Relaxed structures: Fm-3m Pt(111) on I4/mmm VNi3(112)

13 cells of Pt(111) on 4 of VNi3(112), with [13-4] along [1-10]; the film is strained by −0.4% and −1.8% in the plane and +1.7% along its normal. The learned potential PET-MAD placed the film on the substrate, for up to three pairs of terminations. DFT then relaxed up to 6 Å on each side of the interface, with the rest of the substrate held and the rest of the film rigid, and the same atoms of each slab alone.

The interface (Ni72Pt78V24), relaxed in r2SCAN+rVV10:
174
Lattice="0 9.8542 0 -8.6499 -4.9271 0 0 0 38.4" pbc="T T F"
Ni -4.854 -1.213 7.308
Ni -7.011 0 7.283
Ni -2.686 0 7.283
Ni -4.854 1.215 7.307
Ni -0.529 1.215 7.307
Ni -4.854 3.714 7.308
Ni -0.528 3.714 7.308
Ni -7.011 4.927 7.283
Ni -2.686 4.927 7.283
Ni -4.854 6.142 7.307
Ni -0.529 6.142 7.307
Ni -0.528 8.641 7.308
V -6.992 -2.463 7.367
V -6.992 2.464 7.367
V -2.667 2.464 7.367
V -2.667 7.391 7.367
Ni -7.754 -3.69 9.312
Ni -5.59 -2.464 9.284
Ni -7.754 -1.24 9.312
Ni -3.429 -1.24 9.312
V -5.609 0 9.252
V -1.284 0 9.252
Ni -7.754 1.237 9.312
Ni -3.429 1.237 9.312
Ni -5.59 2.464 9.284
Ni -1.265 2.463 9.284
Ni -7.754 3.687 9.312
Ni -3.429 3.687 9.312
V -5.609 4.927 9.252
V -1.284 4.927 9.252
Ni -3.429 6.164 9.312
Ni -1.265 7.391 9.284
V -8.514 -2.464 11.33
Ni -6.351 -1.232 11.31
Ni -8.521 0.001 11.316
Ni -4.196 0.001 11.316
Ni -6.351 1.23 11.309
Ni -2.026 1.23 11.309
V -8.514 2.463 11.33
V -4.189 2.463 11.33
Ni -6.351 3.695 11.31
Ni -2.026 3.695 11.31
Ni -8.521 4.928 11.316
Ni -4.196 4.928 11.316
Ni -6.351 6.157 11.309
Ni -2.026 6.157 11.309
V -4.189 7.39 11.33
Ni -2.026 8.622 11.31
Ni -7.114 -2.455 13.342
Ni -4.968 -1.235 13.328
V -7.133 -0.003 13.334
V -2.81 -0.001 13.306
Ni -4.984 1.231 13.335
Ni -0.626 1.239 13.33
Ni -7.127 2.473 13.33
Ni -2.803 2.454 13.33
Ni -4.963 3.695 13.348
Ni -0.632 3.689 13.345
V -7.114 4.942 13.332
V -2.79 4.91 13.338
Ni -4.955 6.156 13.344
Ni -0.635 6.151 13.333
Ni -2.791 7.377 13.312
Ni -0.631 8.625 13.32
Ni -3.559 -1.257 15.296
Ni -1.425 0.018 15.301
Ni -7.879 1.241 15.345
Ni -3.611 1.198 15.329
Ni -7.879 3.745 15.343
Ni -3.521 6.121 15.345
V -1.348 7.39 15.347
Ni -7.881 -3.672 15.37
V -5.679 -2.486 15.391
Ni -7.887 -1.232 15.393
Ni -5.762 -0.023 15.376
V -5.723 2.478 15.4
V -1.4 2.461 15.378
Ni -3.561 3.668 15.372
Ni -5.718 4.936 15.392
Ni -1.389 4.904 15.375
Ni -2.139 -1.207 17.223
V -4.359 -0.151 17.348
Ni -6.481 1.222 17.337
Ni -2.252 1.225 17.263
Ni -8.592 2.583 17.325
Ni -2.003 6.184 17.308
Ni -4.215 7.297 17.329
Ni -6.445 -1.318 17.386
V -0.093 0.107 17.36
Ni -4.375 2.387 17.399
Ni -0.109 2.49 17.423
Ni -6.466 3.735 17.368
Ni -2.183 3.72 17.359
Ni -6.476 6.154 17.367
V -8.575 0.066 17.457
V -4.265 4.88 17.456
Pt -6.965 -0.075 19.542
Pt -4.13 0.739 19.54
Pt -0.916 3.961 19.534
Pt -8.197 4.248 19.544
Pt -3.06 5.987 19.544
Pt -7.497 -2.802 19.571
Pt -4.96 -1.881 19.557
Pt -2.26 -1.276 19.64
Pt -1.432 1.331 19.558
Pt -6.18 2.482 19.567
Pt -3.53 3.344 19.575
Pt -5.625 5.162 19.572
Pt -0.381 6.588 19.553
Pt -6.018 -3.134 21.912
Pt -8.016 -1.252 21.884
Pt -5.349 -0.457 21.886
Pt -2.68 0.281 21.905
Pt -0.005 1.003 21.894
Pt -7.365 1.406 21.876
Pt -4.677 2.181 21.914
Pt -2.016 2.914 21.909
Pt -6.672 4.045 21.919
Pt -4.028 4.823 21.928
Pt -1.389 5.56 21.887
Pt -3.388 7.477 21.91
Pt -0.699 8.212 21.912
Pt -6.428 -1.596 24.195
Pt -3.767 -0.841 24.207
Pt -1.102 -0.086 24.205
Pt -8.43 0.289 24.189
Pt -5.772 1.051 24.188
Pt -3.103 1.806 24.208
Pt -0.434 2.563 24.196
Pt -7.767 2.937 24.198
Pt -5.097 3.7 24.228
Pt -2.433 4.455 24.206
Pt -7.092 5.594 24.209
Pt -4.437 6.358 24.209
Pt -1.78 7.106 24.197
Pt -7.496 -2.721 26.487
Pt -4.835 -1.963 26.487
Pt -2.173 -1.205 26.487
Pt -6.831 -0.068 26.487
Pt -4.17 0.69 26.487
Pt -1.508 1.448 26.487
Pt -6.166 2.585 26.487
Pt -3.504 3.343 26.487
Pt -0.843 4.101 26.487
Pt -8.162 4.48 26.487
Pt -5.5 5.238 26.487
Pt -2.839 5.996 26.487
Pt -0.177 6.754 26.487
Pt -8.608 -3.857 28.774
Pt -5.946 -3.099 28.774
Pt -7.942 -1.204 28.774
Pt -5.281 -0.446 28.774
Pt -2.619 0.312 28.774
Pt -7.277 1.449 28.774
Pt -4.615 2.207 28.774
Pt -1.954 2.965 28.774
Pt -6.611 4.102 28.774
Pt -3.95 4.86 28.774
Pt -1.288 5.618 28.774
Pt -3.284 7.513 28.774
Pt -0.623 8.271 28.774
Pt -6.391 -1.579 31.102
Pt -3.729 -0.821 31.102
Pt -1.067 -0.063 31.102
Pt -8.387 0.316 31.102
Pt -5.725 1.074 31.102
Pt -3.064 1.832 31.102
Pt -0.402 2.59 31.102
Pt -7.721 2.969 31.102
Pt -5.06 3.727 31.102
Pt -2.398 4.485 31.102
Pt -7.056 5.622 31.102
Pt -4.394 6.38 31.102
Pt -1.733 7.138 31.102

The strained slab of Fm-3m Pt(111) alone (Pt78), relaxed in r2SCAN+rVV10:
78
Lattice="0 9.8542 0 -8.6499 -4.9271 0 0 0 25.6" pbc="T T F"
Pt -7.614 -2.78 7.071
Pt -4.952 -2.022 7.071
Pt -2.291 -1.264 7.071
Pt -6.949 -0.127 7.071
Pt -4.287 0.631 7.071
Pt -1.626 1.389 7.071
Pt -6.283 2.526 7.071
Pt -3.622 3.284 7.071
Pt -0.96 4.042 7.071
Pt -8.279 4.421 7.071
Pt -5.618 5.179 7.071
Pt -2.956 5.937 7.071
Pt -0.295 6.695 7.071
Pt -6.038 -3.155 9.384
Pt -8.035 -1.26 9.384
Pt -5.373 -0.502 9.384
Pt -2.711 0.256 9.384
Pt -0.05 1.014 9.384
Pt -7.369 1.393 9.384
Pt -4.707 2.151 9.384
Pt -2.046 2.909 9.384
Pt -6.704 4.046 9.384
Pt -4.042 4.804 9.384
Pt -1.381 5.563 9.384
Pt -3.377 7.458 9.384
Pt -0.715 8.215 9.384
Pt -6.479 -1.637 11.665
Pt -3.818 -0.879 11.665
Pt -1.156 -0.121 11.666
Pt -8.476 0.258 11.665
Pt -5.814 1.016 11.665
Pt -3.152 1.774 11.666
Pt -0.491 2.532 11.665
Pt -7.81 2.911 11.665
Pt -5.148 3.669 11.665
Pt -2.487 4.427 11.665
Pt -7.145 5.564 11.665
Pt -4.483 6.322 11.665
Pt -1.822 7.08 11.665
Pt -7.58 -2.761 13.944
Pt -4.919 -2.003 13.944
Pt -2.257 -1.246 13.944
Pt -6.915 -0.108 13.944
Pt -4.253 0.65 13.944
Pt -1.592 1.408 13.944
Pt -6.249 2.545 13.944
Pt -3.588 3.303 13.944
Pt -0.926 4.061 13.944
Pt -8.246 4.44 13.944
Pt -5.584 5.198 13.944
Pt -2.923 5.956 13.944
Pt -0.261 6.714 13.944
Pt -6.03 -3.139 16.232
Pt -8.026 -1.244 16.232
Pt -5.364 -0.486 16.232
Pt -2.703 0.272 16.232
Pt -0.041 1.03 16.232
Pt -7.361 1.409 16.232
Pt -4.699 2.167 16.232
Pt -2.038 2.925 16.232
Pt -6.695 4.062 16.232
Pt -4.034 4.82 16.232
Pt -1.372 5.578 16.232
Pt -3.368 7.473 16.232
Pt -0.707 8.231 16.232
Pt -6.474 -1.619 18.56
Pt -3.813 -0.861 18.56
Pt -1.151 -0.103 18.56
Pt -8.47 0.276 18.56
Pt -5.809 1.034 18.56
Pt -3.147 1.792 18.56
Pt -0.486 2.55 18.56
Pt -7.805 2.929 18.56
Pt -5.144 3.687 18.56
Pt -2.482 4.445 18.56
Pt -7.14 5.582 18.56
Pt -4.478 6.34 18.56
Pt -1.817 7.098 18.56
